Relaxed structures from a DFT study of a neutral P atom on Si's site in clean Si(001)-2×1, with its top layer of Sb

They can include metastable forms and reference structures, such as a clean host or a free molecule. Learned potentials proposed many of the starting structures, and made any amorphous part.

A slab (H32PSb16Si207, net moment 1 μB), relaxed in r2SCAN+rVV10 with the first 64 atoms held:
256
Lattice="15.3748 0 0 0 15.3748 0 0 0 32.5" pbc="T T F"
H 1.133 1.922 6
H 2.711 1.922 6
H 4.977 1.922 6
H 6.554 1.922 6
H 8.82 1.922 6
H 10.398 1.922 6
H 12.664 1.922 6
H 14.242 1.922 6
H 1.133 5.766 6
H 2.711 5.766 6
H 4.977 5.766 6
H 6.554 5.766 6
H 8.82 5.766 6
H 10.398 5.766 6
H 12.664 5.766 6
H 14.242 5.766 6
H 1.133 9.609 6
H 2.711 9.609 6
H 4.977 9.609 6
H 6.554 9.609 6
H 8.82 9.609 6
H 10.398 9.609 6
H 12.664 9.609 6
H 14.242 9.609 6
H 1.133 13.453 6
H 2.711 13.453 6
H 4.977 13.453 6
H 6.554 13.453 6
H 8.82 13.453 6
H 10.398 13.453 6
H 12.664 13.453 6
H 14.242 13.453 6
Si 0 1.922 6.968
Si 3.844 1.922 6.968
Si 7.687 1.922 6.968
Si 11.531 1.922 6.968
Si 0 5.766 6.968
Si 3.844 5.766 6.968
Si 7.687 5.766 6.968
Si 11.531 5.766 6.968
Si 0 9.609 6.968
Si 3.844 9.609 6.968
Si 7.687 9.609 6.968
Si 11.531 9.609 6.968
Si 0 13.453 6.968
Si 3.844 13.453 6.968
Si 7.687 13.453 6.968
Si 11.531 13.453 6.968
Si 0 0 8.327
Si 3.844 0 8.327
Si 7.687 0 8.327
Si 11.531 0 8.327
Si 0 3.844 8.327
Si 3.844 3.844 8.327
Si 7.687 3.844 8.327
Si 11.531 3.844 8.327
Si 0 7.687 8.327
Si 3.844 7.687 8.327
Si 7.687 7.687 8.327
Si 11.531 7.687 8.327
Si 0 11.531 8.327
Si 3.844 11.531 8.327
Si 7.687 11.531 8.327
Si 11.531 11.531 8.327
Si 1.922 0 9.682
Si 5.766 0 9.687
Si 9.61 0 9.681
Si 13.453 0.001 9.686
Si 1.922 3.844 9.682
Si 5.766 3.844 9.687
Si 9.609 3.844 9.681
Si 13.453 3.844 9.687
Si 1.922 7.687 9.682
Si 5.766 7.687 9.687
Si 9.609 7.687 9.682
Si 13.453 7.687 9.687
Si 1.922 11.531 9.682
Si 5.766 11.531 9.687
Si 9.61 11.531 9.682
Si 13.453 11.531 9.687
Si 1.922 1.922 11.038
Si 5.766 1.921 11.048
Si 9.61 1.922 11.037
Si 13.453 1.922 11.048
Si 1.922 5.765 11.038
Si 5.766 5.765 11.048
Si 9.61 5.765 11.038
Si 13.453 5.765 11.048
Si 1.922 9.609 11.038
Si 5.766 9.609 11.048
Si 9.61 9.609 11.037
Si 13.453 9.609 11.048
Si 1.92 13.453 11.039
Si 5.766 13.453 11.048
Si 9.61 13.453 11.038
Si 13.452 13.453 11.046
Si 0.006 1.922 12.401
Si 3.838 1.921 12.401
Si 7.695 1.921 12.401
Si 11.525 1.921 12.401
Si 0.006 5.766 12.402
Si 3.838 5.765 12.402
Si 7.694 5.765 12.401
Si 11.526 5.765 12.402
Si 0.006 9.609 12.401
Si 3.838 9.609 12.401
Si 7.695 9.61 12.401
Si 11.526 9.609 12.401
Si 0.002 13.453 12.4
Si 3.837 13.452 12.401
Si 7.695 13.453 12.401
Si 11.526 13.452 12.401
Si 0.007 0 13.76
Si 3.835 -0.001 13.761
Si 7.699 -0.001 13.76
Si 11.523 -0.001 13.761
Si 0.01 3.843 13.762
Si 3.835 3.843 13.76
Si 7.699 3.843 13.76
Si 11.523 3.843 13.761
Si 0.01 7.688 13.761
Si 3.835 7.688 13.761
Si 7.698 7.688 13.76
Si 11.523 7.687 13.761
Si 0.006 11.532 13.759
Si 3.834 11.531 13.761
Si 7.699 11.531 13.761
Si 11.523 11.531 13.761
Si 5.768 -0.001 15.099
Si 13.452 0.002 15.104
Si 1.923 3.843 15.139
Si 5.767 3.842 15.099
Si 9.61 3.842 15.14
Si 13.453 3.843 15.102
Si 1.923 7.688 15.139
Si 5.767 7.688 15.099
Si 9.61 7.688 15.139
Si 13.454 7.688 15.102
Si 1.919 11.533 15.135
Si 5.767 11.531 15.099
Si 9.612 11.532 15.14
Si 13.452 11.528 15.103
Si 1.92 15.373 15.137
Si 9.612 15.373 15.14
Si 5.767 1.92 16.448
Si 5.767 5.765 16.446
Si 5.767 9.61 16.448
Si 1.921 1.918 16.503
Si 9.612 1.92 16.507
Si 13.451 1.924 16.459
Si 1.926 5.765 16.505
Si 9.611 5.765 16.505
Si 13.455 5.765 16.452
Si 1.92 9.614 16.501
Si 9.612 9.61 16.507
Si 13.451 9.606 16.458
Si 1.926 13.453 16.505
Si 5.769 13.452 16.45
Si 9.612 13.452 16.508
Si 13.456 13.452 16.451
Si 3.874 1.916 17.831
Si 7.661 1.915 17.835
Si 11.557 1.923 17.849
Si 15.348 1.921 17.84
Si 3.878 5.766 17.837
Si 7.659 5.764 17.834
Si 11.561 5.765 17.839
Si 15.349 5.764 17.837
Si 3.871 9.616 17.828
Si 7.66 9.613 17.834
Si 11.557 9.606 17.848
Si 15.348 9.608 17.84
Si 3.878 13.453 17.836
Si 7.66 13.452 17.838
Si 11.564 13.453 17.838
Si 15.349 13.451 17.835
Si 3.894 -0.001 19.198
Si 3.885 3.839 19.19
Si 7.649 3.838 19.188
Si 15.339 3.844 19.198
Si 11.572 3.852 19.208
Si 3.883 7.695 19.186
Si 7.648 7.689 19.188
Si 11.571 7.677 19.209
Si 15.338 7.684 19.198
Si 3.892 11.533 19.195
Si 7.648 11.53 19.2
Si 11.576 11.532 19.202
Si 15.339 11.531 19.196
Si 7.649 15.372 19.201
Si 11.578 15.371 19.203
Si 15.34 15.371 19.195
Si 1.929 -0.001 20.468
Si 1.93 3.844 20.471
Si 9.599 3.838 20.478
Si 1.929 7.687 20.469
Si 9.598 7.687 20.481
Si 1.929 11.531 20.467
Si 9.612 11.533 20.474
Si 9.613 15.368 20.474
Si 5.773 0 20.646
Si 5.767 3.824 20.619
Si 13.459 3.841 20.642
Si 5.764 7.708 20.614
Si 13.458 7.686 20.642
Si 5.77 11.532 20.644
Si 13.461 11.532 20.639
Si 13.463 15.369 20.639
Si 1.934 1.92 21.794
Si 9.619 1.915 21.8
Si 1.948 5.766 21.796
Si 9.598 5.761 21.813
Si 1.932 9.61 21.792
Si 9.616 9.611 21.8
Si 1.929 13.452 21.794
Si 9.609 13.45 21.809
Si 5.75 5.769 21.945
Si 5.779 1.922 22.037
Si 13.472 1.917 22.031
Si 13.461 5.763 22.035
Si 5.774 9.609 22.034
Si 13.469 9.61 22.032
Si 5.771 13.452 22.04
Si 13.462 13.451 22.038
Si 11.442 1.908 23.25
P 7.779 5.757 23.204
Si 0.128 1.921 23.259
Si 3.743 1.921 23.256
Si 7.815 1.942 23.265
Si 0.13 5.765 23.257
Si 3.766 5.766 23.258
Si 11.421 5.759 23.276
Si 0.126 9.61 23.258
Si 3.74 9.607 23.255
Si 7.808 9.586 23.26
Si 11.437 9.614 23.251
Si 11.428 13.448 23.26
Si 0.122 13.452 23.259
Si 3.736 13.452 23.257
Si 7.8 13.451 23.276
Sb 0.456 -0.001 24.942
Sb 3.404 0.001 24.941
Sb 0.466 3.845 24.941
Sb 3.417 3.843 24.942
Sb 11.136 3.818 24.946
Sb 8.212 3.883 24.948
Sb 8.196 7.634 24.934
Sb 0.462 7.687 24.941
Sb 3.413 7.687 24.943
Sb 11.119 7.7 24.943
Sb 0.459 11.53 24.943
Sb 3.407 11.529 24.94
Sb 11.099 11.526 24.944
Sb 11.103 15.372 24.944
Sb 8.159 0.019 24.961
Sb 8.153 11.506 24.959

A slab (H32PSb16Si207, net moment 1 μB), relaxed in r2SCAN+rVV10 with the first 64 atoms held:
256
Lattice="15.3748 0 0 0 15.3748 0 0 0 32.5" pbc="T T F"
H 1.133 1.922 6
H 2.711 1.922 6
H 4.977 1.922 6
H 6.554 1.922 6
H 8.82 1.922 6
H 10.398 1.922 6
H 12.664 1.922 6
H 14.242 1.922 6
H 1.133 5.766 6
H 2.711 5.766 6
H 4.977 5.766 6
H 6.554 5.766 6
H 8.82 5.766 6
H 10.398 5.766 6
H 12.664 5.766 6
H 14.242 5.766 6
H 1.133 9.609 6
H 2.711 9.609 6
H 4.977 9.609 6
H 6.554 9.609 6
H 8.82 9.609 6
H 10.398 9.609 6
H 12.664 9.609 6
H 14.242 9.609 6
H 1.133 13.453 6
H 2.711 13.453 6
H 4.977 13.453 6
H 6.554 13.453 6
H 8.82 13.453 6
H 10.398 13.453 6
H 12.664 13.453 6
H 14.242 13.453 6
Si 0 1.922 6.968
Si 3.844 1.922 6.968
Si 7.687 1.922 6.968
Si 11.531 1.922 6.968
Si 0 5.766 6.968
Si 3.844 5.766 6.968
Si 7.687 5.766 6.968
Si 11.531 5.766 6.968
Si 0 9.609 6.968
Si 3.844 9.609 6.968
Si 7.687 9.609 6.968
Si 11.531 9.609 6.968
Si 0 13.453 6.968
Si 3.844 13.453 6.968
Si 7.687 13.453 6.968
Si 11.531 13.453 6.968
Si 0 0 8.327
Si 3.844 0 8.327
Si 7.687 0 8.327
Si 11.531 0 8.327
Si 0 3.844 8.327
Si 3.844 3.844 8.327
Si 7.687 3.844 8.327
Si 11.531 3.844 8.327
Si 0 7.687 8.327
Si 3.844 7.687 8.327
Si 7.687 7.687 8.327
Si 11.531 7.687 8.327
Si 0 11.531 8.327
Si 3.844 11.531 8.327
Si 7.687 11.531 8.327
Si 11.531 11.531 8.327
Si 1.922 0 9.682
Si 5.766 0 9.687
Si 9.609 0 9.681
Si 13.453 -0.001 9.687
Si 1.922 3.844 9.681
Si 5.765 3.844 9.687
Si 9.609 3.843 9.681
Si 13.453 3.843 9.687
Si 1.922 7.688 9.681
Si 5.766 7.687 9.687
Si 9.609 7.688 9.681
Si 13.453 7.688 9.687
Si 1.922 11.531 9.681
Si 5.766 11.532 9.687
Si 9.609 11.531 9.682
Si 13.453 11.532 9.687
Si 1.921 1.921 11.037
Si 5.765 1.922 11.047
Si 9.61 1.921 11.037
Si 13.453 1.921 11.047
Si 1.921 5.766 11.037
Si 5.766 5.766 11.048
Si 9.61 5.765 11.037
Si 13.453 5.766 11.047
Si 1.921 9.61 11.037
Si 5.766 9.609 11.047
Si 9.61 9.61 11.037
Si 13.453 9.61 11.047
Si 1.921 13.453 11.038
Si 5.766 13.453 11.05
Si 9.61 13.453 11.038
Si 13.453 13.453 11.048
Si 0.006 1.921 12.402
Si 3.837 1.921 12.401
Si 7.694 1.921 12.4
Si 11.526 1.92 12.401
Si 0.006 5.766 12.401
Si 3.837 5.766 12.401
Si 7.694 5.765 12.401
Si 11.525 5.765 12.401
Si 0.006 9.611 12.401
Si 3.838 9.61 12.4
Si 7.694 9.61 12.401
Si 11.525 9.61 12.402
Si 0.006 13.454 12.402
Si 3.837 13.452 12.403
Si 7.694 13.453 12.403
Si 11.525 13.452 12.402
Si 0.01 0 13.763
Si 3.833 0 13.762
Si 7.698 0.001 13.761
Si 11.521 -0.001 13.762
Si 0.008 3.843 13.76
Si 3.833 3.844 13.759
Si 7.698 3.843 13.759
Si 11.523 3.842 13.759
Si 0.008 7.689 13.759
Si 3.833 7.688 13.759
Si 7.698 7.687 13.759
Si 11.523 7.688 13.76
Si 0.009 11.532 13.761
Si 3.834 11.53 13.761
Si 7.698 11.531 13.762
Si 11.521 11.531 13.763
Si 1.922 0.001 15.144
Si 5.766 -0.001 15.1
Si 9.609 0 15.141
Si 13.453 -0.001 15.101
Si 1.92 3.843 15.137
Si 5.766 3.842 15.096
Si 9.611 3.841 15.138
Si 13.453 3.843 15.1
Si 1.92 7.69 15.138
Si 5.765 7.689 15.096
Si 9.611 7.688 15.137
Si 13.453 7.688 15.1
Si 1.922 11.531 15.14
Si 5.766 11.532 15.1
Si 9.609 11.53 15.144
Si 13.453 11.532 15.101
Si 5.766 1.922 16.449
Si 5.766 5.765 16.443
Si 13.453 5.765 16.449
Si 5.765 9.609 16.449
Si 1.92 1.926 16.51
Si 9.612 1.922 16.51
Si 13.453 1.921 16.451
Si 1.916 5.767 16.5
Si 9.615 5.764 16.501
Si 1.919 9.609 16.508
Si 9.611 9.605 16.511
Si 13.453 9.61 16.451
Si 1.922 13.452 16.509
Si 5.766 13.453 16.452
Si 9.61 13.454 16.509
Si 13.453 13.453 16.453
Si 3.879 1.922 17.84
Si 7.654 1.917 17.837
Si 11.564 1.921 17.841
Si 15.343 1.921 17.841
Si 3.87 5.767 17.824
Si 7.661 5.764 17.825
Si 11.562 5.766 17.839
Si 15.344 5.765 17.838
Si 3.876 9.614 17.835
Si 7.652 9.608 17.84
Si 11.563 9.609 17.842
Si 15.342 9.61 17.841
Si 3.874 13.454 17.839
Si 7.658 13.452 17.839
Si 11.561 13.454 17.84
Si 15.345 13.451 17.84
Si 3.887 0.002 19.199
Si 7.649 -0.001 19.199
Si 11.576 0 19.202
Si 7.658 3.85 19.188
Si 11.578 3.845 19.198
Si 15.327 3.845 19.2
Si 3.876 3.855 19.191
Si 3.873 7.682 19.186
Si 7.655 7.676 19.192
Si 11.578 7.686 19.2
Si 15.328 7.686 19.197
Si 3.883 11.532 19.199
Si 7.646 11.529 19.199
Si 11.575 11.532 19.2
Si 15.331 11.531 19.201
Si 15.332 15.373 19.199
Si 1.922 0.001 20.471
Si 9.612 0 20.474
Si 1.919 3.84 20.467
Si 9.613 3.838 20.468
Si 1.919 7.693 20.466
Si 9.612 7.689 20.469
Si 1.92 11.531 20.472
Si 9.61 11.53 20.471
Si 5.768 0.008 20.637
Si 13.455 0 20.645
Si 5.769 3.838 20.613
Si 5.76 7.693 20.611
Si 5.764 11.523 20.637
Si 13.453 11.53 20.645
Si 13.453 3.847 20.651
Si 13.454 7.684 20.65
Si 1.922 1.922 21.799
Si 9.613 1.922 21.802
Si 1.939 5.768 21.779
Si 9.592 5.762 21.783
Si 1.919 9.609 21.8
Si 9.611 9.608 21.8
Si 1.921 13.454 21.798
Si 9.612 13.452 21.799
Si 5.772 1.93 22.048
Si 13.455 1.923 22.04
P 5.765 5.766 21.962
Si 5.763 9.601 22.047
Si 13.453 9.607 22.04
Si 5.766 13.453 22.039
Si 13.454 13.453 22.038
Si 13.453 5.765 22.052
Si 3.766 5.771 23.221
Si 7.765 5.758 23.227
Si 0.114 1.931 23.266
Si 3.736 1.921 23.256
Si 7.803 1.921 23.263
Si 11.423 1.926 23.267
Si 0.136 5.767 23.265
Si 11.397 5.763 23.267
Si 0.112 9.604 23.267
Si 3.731 9.611 23.26
Si 7.797 9.609 23.257
Si 11.419 9.599 23.266
Si 0.112 13.455 23.261
Si 3.731 13.454 23.26
Si 7.802 13.452 23.26
Si 11.42 13.451 23.261
Sb 0.45 0.003 24.943
Sb 3.397 0.003 24.944
Sb 0.484 3.846 24.949
Sb 11.066 3.84 24.949
Sb 3.478 3.867 24.918
Sb 8.068 3.864 24.929
Sb 0.475 7.689 24.948
Sb 3.471 7.667 24.923
Sb 8.058 7.663 24.921
Sb 11.051 7.685 24.949
Sb 0.45 11.533 24.943
Sb 3.396 11.532 24.946
Sb 8.136 11.528 24.944
Sb 11.083 11.527 24.943
Sb 8.138 15.373 24.947
Sb 11.084 15.372 24.944

A slab (H32PSb16Si207), relaxed in r2SCAN+rVV10 with the first 64 atoms held:
256
Lattice="15.3748 0 0 0 15.3748 0 0 0 32.5" pbc="T T F"
H 1.133 1.922 6
H 2.711 1.922 6
H 4.977 1.922 6
H 6.554 1.922 6
H 8.82 1.922 6
H 10.398 1.922 6
H 12.664 1.922 6
H 14.242 1.922 6
H 1.133 5.766 6
H 2.711 5.766 6
H 4.977 5.766 6
H 6.554 5.766 6
H 8.82 5.766 6
H 10.398 5.766 6
H 12.664 5.766 6
H 14.242 5.766 6
H 1.133 9.609 6
H 2.711 9.609 6
H 4.977 9.609 6
H 6.554 9.609 6
H 8.82 9.609 6
H 10.398 9.609 6
H 12.664 9.609 6
H 14.242 9.609 6
H 1.133 13.453 6
H 2.711 13.453 6
H 4.977 13.453 6
H 6.554 13.453 6
H 8.82 13.453 6
H 10.398 13.453 6
H 12.664 13.453 6
H 14.242 13.453 6
Si 0 1.922 6.968
Si 3.844 1.922 6.968
Si 7.687 1.922 6.968
Si 11.531 1.922 6.968
Si 0 5.766 6.968
Si 3.844 5.766 6.968
Si 7.687 5.766 6.968
Si 11.531 5.766 6.968
Si 0 9.609 6.968
Si 3.844 9.609 6.968
Si 7.687 9.609 6.968
Si 11.531 9.609 6.968
Si 0 13.453 6.968
Si 3.844 13.453 6.968
Si 7.687 13.453 6.968
Si 11.531 13.453 6.968
Si 0 0 8.327
Si 3.844 0 8.327
Si 7.687 0 8.327
Si 11.531 0 8.327
Si 0 3.844 8.327
Si 3.844 3.844 8.327
Si 7.687 3.844 8.327
Si 11.531 3.844 8.327
Si 0 7.687 8.327
Si 3.844 7.687 8.327
Si 7.687 7.687 8.327
Si 11.531 7.687 8.327
Si 0 11.531 8.327
Si 3.844 11.531 8.327
Si 7.687 11.531 8.327
Si 11.531 11.531 8.327
Si 1.922 -0.001 9.683
Si 5.766 0 9.687
Si 9.609 -0.001 9.682
Si 13.453 -0.001 9.687
Si 1.922 3.843 9.682
Si 5.766 3.844 9.687
Si 9.609 3.843 9.681
Si 13.453 3.843 9.687
Si 1.922 7.688 9.682
Si 5.766 7.688 9.687
Si 9.609 7.688 9.681
Si 13.453 7.688 9.687
Si 1.922 11.532 9.683
Si 5.765 11.532 9.687
Si 9.609 11.532 9.682
Si 13.453 11.531 9.687
Si 1.922 1.921 11.038
Si 5.766 1.922 11.047
Si 9.609 1.921 11.037
Si 13.453 1.921 11.047
Si 1.922 5.766 11.038
Si 5.765 5.766 11.047
Si 9.609 5.766 11.037
Si 13.453 5.766 11.047
Si 1.922 9.61 11.038
Si 5.765 9.61 11.047
Si 9.609 9.61 11.037
Si 13.453 9.609 11.047
Si 1.922 13.453 11.042
Si 5.765 13.453 11.048
Si 9.609 13.453 11.039
Si 13.453 13.453 11.048
Si 0.006 1.921 12.401
Si 3.838 1.92 12.401
Si 7.694 1.922 12.4
Si 11.525 1.92 12.4
Si 0.005 5.766 12.401
Si 3.838 5.765 12.401
Si 7.693 5.766 12.4
Si 11.525 5.765 12.4
Si 0.006 9.611 12.401
Si 3.838 9.61 12.401
Si 7.693 9.611 12.4
Si 11.525 9.609 12.4
Si 0.004 13.453 12.405
Si 3.84 13.453 12.405
Si 7.693 13.454 12.402
Si 11.526 13.452 12.402
Si 0.007 0.002 13.763
Si 3.837 0.001 13.765
Si 7.697 0.001 13.762
Si 11.522 0 13.762
Si 0.01 3.843 13.759
Si 3.834 3.842 13.759
Si 7.696 3.844 13.759
Si 11.523 3.842 13.758
Si 0.009 7.689 13.76
Si 3.834 7.688 13.759
Si 7.696 7.689 13.758
Si 11.522 7.687 13.759
Si 0.006 11.53 13.765
Si 3.836 11.53 13.763
Si 7.696 11.532 13.761
Si 11.522 11.53 13.762
Si 1.922 -0.001 15.139
Si 5.769 0.003 15.107
Si 9.61 -0.001 15.14
Si 13.451 0.002 15.105
Si 1.922 3.842 15.138
Si 5.766 3.843 15.099
Si 9.61 3.842 15.136
Si 13.453 3.841 15.099
Si 1.922 7.689 15.138
Si 5.766 7.69 15.099
Si 9.608 7.689 15.136
Si 13.453 7.688 15.099
Si 1.922 11.532 15.139
Si 5.768 11.529 15.105
Si 9.609 11.532 15.14
Si 13.449 11.528 15.107
Si 5.76 5.766 16.444
Si 13.459 5.765 16.444
Si 1.922 1.921 16.505
Si 5.769 1.928 16.459
Si 9.61 1.922 16.504
Si 13.451 1.926 16.457
Si 1.922 5.766 16.502
Si 9.609 5.766 16.498
Si 1.922 9.61 16.505
Si 5.768 9.606 16.458
Si 9.608 9.609 16.504
Si 13.449 9.603 16.459
Si 1.922 13.453 16.505
Si 5.766 13.453 16.453
Si 9.609 13.453 16.509
Si 13.453 13.453 16.453
Si 3.871 1.921 17.838
Si 7.669 1.922 17.846
Si 11.553 1.922 17.844
Si 15.347 1.917 17.838
Si 3.872 5.768 17.835
Si 7.655 5.765 17.824
Si 11.563 5.766 17.824
Si 15.347 5.763 17.835
Si 3.871 9.614 17.838
Si 7.666 9.609 17.844
Si 11.55 9.609 17.846
Si 15.347 9.61 17.838
Si 3.872 13.454 17.837
Si 7.657 13.451 17.839
Si 11.561 13.454 17.839
Si 15.346 13.452 17.837
Si 3.884 0 19.199
Si 11.576 0 19.203
Si 3.878 3.845 19.193
Si 15.341 3.841 19.193
Si 7.636 3.858 19.2
Si 11.585 3.859 19.198
Si 3.877 7.69 19.193
Si 7.633 7.673 19.198
Si 11.582 7.673 19.2
Si 15.34 7.686 19.193
Si 3.883 11.535 19.199
Si 7.642 11.531 19.203
Si 11.576 11.533 19.203
Si 15.335 11.531 19.199
Si 7.643 15.373 19.203
Si 15.336 15.371 19.199
Si 9.609 0.004 20.468
Si 1.923 3.844 20.478
Si 9.612 3.851 20.463
Si 1.921 7.687 20.478
Si 9.606 7.68 20.463
Si 1.922 11.533 20.474
Si 9.61 11.527 20.468
Si 1.922 15.373 20.474
Si 5.756 3.835 20.635
Si 13.462 3.832 20.635
Si 5.757 7.699 20.635
Si 13.462 7.696 20.635
Si 5.76 11.535 20.643
Si 13.457 11.535 20.643
Si 5.762 15.371 20.643
Si 13.458 15.371 20.643
Si 1.923 1.919 21.799
Si 9.61 1.927 21.809
Si 1.922 5.766 21.805
P 9.609 5.766 21.765
Si 1.921 9.612 21.799
Si 9.608 9.604 21.809
Si 1.922 13.453 21.801
Si 9.609 13.453 21.808
Si 5.754 1.918 22.034
Si 13.465 1.917 22.035
Si 5.762 5.768 22.002
Si 13.456 5.763 22.001
Si 5.753 9.614 22.035
Si 13.465 9.613 22.034
Si 5.761 13.453 22.042
Si 13.458 13.453 22.042
Si 7.818 5.772 23.214
Si 11.401 5.76 23.214
Si 0.118 1.922 23.267
Si 3.728 1.917 23.268
Si 7.79 1.912 23.252
Si 11.43 1.905 23.253
Si 0.102 5.766 23.271
Si 3.742 5.765 23.271
Si 0.116 9.614 23.267
Si 3.726 9.609 23.267
Si 7.789 9.626 23.253
Si 11.429 9.619 23.251
Si 0.115 13.455 23.266
Si 3.729 13.451 23.267
Si 7.795 13.455 23.265
Si 11.424 13.451 23.265
Sb 8.14 3.86 24.901
Sb 11.075 3.851 24.903
Sb 8.144 7.68 24.904
Sb 11.079 7.671 24.901
Sb 11.086 11.526 24.95
Sb 0.448 0 24.953
Sb 8.133 0.005 24.95
Sb 11.082 0 24.952
Sb 0.45 3.843 24.952
Sb 3.401 3.841 24.952
Sb 0.443 7.691 24.951
Sb 3.394 7.688 24.953
Sb 0.448 11.535 24.953
Sb 3.396 11.531 24.953
Sb 8.137 11.532 24.952
Sb 3.396 15.371 24.953
